Relaxed structures: Fm-3m KBr(100) on P21/c ZrO2(11-1)

4 cells of KBr(100) on 2 of ZrO2(11-1), with [001] along [101]; the film is strained by +3.8% and +0.0% in the plane and −0.2% along its normal. The learned potential PET-MAD placed the film on the substrate, for up to three pairs of terminations. DFT then relaxed up to 6 Å on each side of the interface, with the rest of the substrate held and the rest of the film rigid, and the same atoms of each slab alone.

The interface (24 Br, 24 K, 96 O and 48 Zr atoms), relaxed in r2SCAN+rVV10:
192
Lattice="6.7735 0 0 -0.2732 13.1328 0 0 0 50.4" pbc="T T F"
O 4.405 2.139 6.852
O 0.881 8.705 6.852
O 1.409 1.271 7.3
O 4.66 7.837 7.3
O 6.147 4.508 7.388
O 2.624 11.074 7.388
Zr 6.158 2.23 7.744
Zr 2.635 8.797 7.744
O 6.006 0.114 7.78
O 2.483 6.681 7.78
O 3.123 4.295 8.001
Zr 4.511 5.889 8.019
O 6.373 10.862 8.001
Zr 0.987 12.456 8.019
Zr 3.013 2.236 8.283
Zr 1.161 5.181 8.298
Zr 6.263 8.803 8.283
Zr 4.411 11.747 8.298
O 3.235 0.074 8.814
O 6.485 6.64 8.814
O 1.008 3.197 8.998
O 4.258 9.763 8.998
O 4.978 2.363 9.35
O 1.455 8.929 9.35
O 4.263 6.176 9.988
O 0.74 12.743 9.988
O 1.466 5.456 10.38
O 4.716 12.023 10.38
O 2.77 2.034 10.574
O 6.02 8.6 10.574
Zr 6.24 6.392 10.919
Zr 2.717 12.959 10.919
O 6.053 4.342 11.068
O 2.53 10.908 11.068
Zr 1.247 3.399 11.156
Zr 4.497 9.965 11.156
Zr 4.729 2.778 11.342
Zr 1.206 9.344 11.342
O 6.696 1.851 11.471
O 3.173 8.418 11.471
Zr 2.964 6.395 11.613
Zr 6.215 12.961 11.613
O 3.222 4.189 11.935
O 6.472 10.755 11.935
O 4.497 0.752 12.118
O 0.974 7.318 12.118
O 4.926 6.53 12.496
O 1.403 13.096 12.496
O 1.028 3.821 13.18
O 4.278 10.387 13.18
O 4.98 3.032 13.558
O 1.457 9.599 13.558
O 2.736 6.17 13.748
O 5.986 12.737 13.748
Zr 2.99 3.955 14.079
Zr 6.24 10.522 14.079
O 2.789 1.919 14.235
O 6.039 8.486 14.235
Zr 4.752 1.017 14.342
Zr 1.229 7.583 14.342
Zr 1.475 0.35 14.5
Zr 4.726 6.917 14.5
O -0.085 6.014 14.608
O 3.165 12.581 14.608
Zr 6.487 3.979 14.764
Zr 2.964 10.545 14.764
O -0.032 1.763 15.095
O 3.218 8.33 15.095
O 4.497 4.901 15.285
O 0.974 11.468 15.285
O 1.676 4.113 15.662
O 4.926 10.679 15.662
O 4.551 1.404 16.347
O 1.028 7.971 16.347
O 1.73 0.616 16.724
O 4.98 7.182 16.724
O 6.259 3.754 16.915
O 2.736 10.32 16.915
Zr 6.514 1.538 17.246
Zr 2.99 8.105 17.246
O 2.789 6.069 17.401
O 6.039 12.636 17.401
Zr 4.752 5.167 17.509
Zr 1.229 11.733 17.509
Zr 1.475 4.5 17.667
Zr 4.726 11.067 17.667
O 3.438 3.598 17.775
O -0.085 10.164 17.775
Zr 3.237 1.562 17.93
Zr 6.487 8.128 17.93
O -0.032 5.913 18.262
O 3.218 12.479 18.262
O 1.247 2.485 18.452
O 4.497 9.051 18.452
O 5.2 1.696 18.829
O 1.676 8.263 18.829
O 4.551 5.554 19.514
O 1.028 12.12 19.514
O 1.71 4.766 19.876
O 4.97 11.356 19.912
O 3.008 1.32 20.083
O 6.254 7.909 20.074
Zr 6.509 5.693 20.384
Zr 2.98 12.262 20.421
O 6.295 3.669 20.578
O 2.781 10.238 20.557
Zr 1.497 2.738 20.664
Zr 4.734 9.315 20.68
Zr 1.464 8.682 20.837
O 0.169 1.174 20.937
Zr 4.979 2.111 20.851
O 3.419 7.75 20.902
Zr 3.22 5.701 21.063
Zr 6.503 12.269 21.118
O 3.456 3.487 21.41
O -0.066 10.059 21.437
O 1.242 6.633 21.598
O 4.764 0.063 21.678
O 5.186 5.985 21.956
O 1.703 12.453 22.066
O 1.266 3.092 22.659
O 4.5 9.653 22.706
O 5.188 2.353 23.033
O 1.716 8.831 22.982
O 2.992 5.429 23.153
O 6.246 12.012 23.239
Zr 6.515 9.833 23.645
Zr 3.192 3.272 23.693
Zr 1.548 6.885 23.692
Zr 5.054 0.342 23.758
O 3.072 1.21 23.947
O 0.201 5.336 23.9
Zr 5.004 6.207 23.918
O 6.418 7.781 24.123
Zr 1.437 12.746 24.09
Zr 0.009 3.31 24.217
Zr 3.357 9.784 24.384
O 3.505 11.996 24.456
O 0.103 1.062 24.565
O 3.392 7.527 24.568
O 1.362 10.708 24.606
O 4.78 4.318 24.696
O 1.808 3.443 25.154
O 5.202 10.015 25.16
Br 4.6 2.087 27.133
K 3.518 5.322 27.095
Br 0.145 5.813 27.185
K -0.168 9.049 27.193
K 4.203 12.026 27.225
Br 0.854 12.369 27.204
Br 3.049 9.026 27.302
K 1.153 2.319 27.414
K 4.168 2.293 30.438
Br 3.77 5.569 30.382
K 0.382 5.674 30.423
Br 0.753 2.378 30.546
Br 0.23 8.95 30.475
K 3.632 8.871 30.474
K 0.522 12.209 30.456
Br 3.904 12.157 30.474
K 0.571 2.336 33.715
Br 3.958 2.336 33.715
Br 0.503 5.619 33.715
K 3.89 5.619 33.715
K 0.435 8.902 33.715
Br 3.822 8.902 33.715
Br 0.366 12.185 33.715
K 3.753 12.185 33.715
Br 0.571 2.336 36.982
K 3.958 2.336 36.982
K 0.503 5.619 36.982
Br 3.89 5.619 36.982
Br 0.435 8.902 36.982
K 3.822 8.902 36.982
K 0.366 12.185 36.982
Br 3.753 12.185 36.982
Br 3.952 2.334 40.246
Br 0.497 5.618 40.246
Br 3.816 8.901 40.246
Br 0.36 12.184 40.246
K 0.584 2.343 40.258
K 3.902 5.627 40.258
K 0.447 8.91 40.258
K 3.766 12.193 40.258
Br 0.572 2.333 43.521
K 3.96 2.335 43.501
K 0.505 5.618 43.501
Br 3.891 5.617 43.521
Br 0.436 8.9 43.521
K 3.823 8.902 43.501
K 0.368 12.185 43.501
Br 3.754 12.183 43.521

The strained slab of Fm-3m KBr(100) alone (24 Br and 24 K atoms), relaxed in r2SCAN+rVV10:
48
Lattice="6.7735 0 0 -0.2732 13.1328 0 0 0 30.24" pbc="T T F"
Br 3.952 2.337 6.948
Br 0.497 5.622 6.947
Br 3.818 8.903 6.949
Br 0.363 12.184 6.95
K 0.566 2.333 6.984
K 3.892 5.62 6.975
K 0.432 8.902 6.98
K 3.748 12.185 6.977
Br 0.568 2.334 10.226
K 3.948 2.328 10.21
K 0.506 5.613 10.207
Br 3.891 5.613 10.225
Br 0.432 8.898 10.229
K 3.826 8.897 10.209
K 0.38 12.177 10.212
Br 3.758 12.179 10.225
K 0.567 2.334 13.488
Br 3.954 2.334 13.488
Br 0.499 5.618 13.488
K 3.886 5.618 13.488
K 0.43 8.901 13.488
Br 3.817 8.901 13.488
Br 0.362 12.184 13.488
K 3.749 12.184 13.488
Br 0.567 2.334 16.755
K 3.954 2.334 16.755
K 0.499 5.618 16.755
Br 3.886 5.618 16.755
Br 0.43 8.901 16.755
K 3.817 8.901 16.755
K 0.362 12.184 16.755
Br 3.749 12.184 16.755
K 0.58 2.342 20.031
Br 3.948 2.333 20.018
Br 0.493 5.616 20.018
K 3.898 5.625 20.031
K 0.443 8.908 20.031
Br 3.811 8.899 20.018
Br 0.356 12.182 20.018
K 3.762 12.191 20.031
Br 0.568 2.332 23.294
K 3.956 2.334 23.273
K 0.501 5.617 23.273
Br 3.887 5.615 23.294
Br 0.432 8.899 23.294
K 3.819 8.9 23.273
K 0.364 12.183 23.273
Br 3.75 12.182 23.294
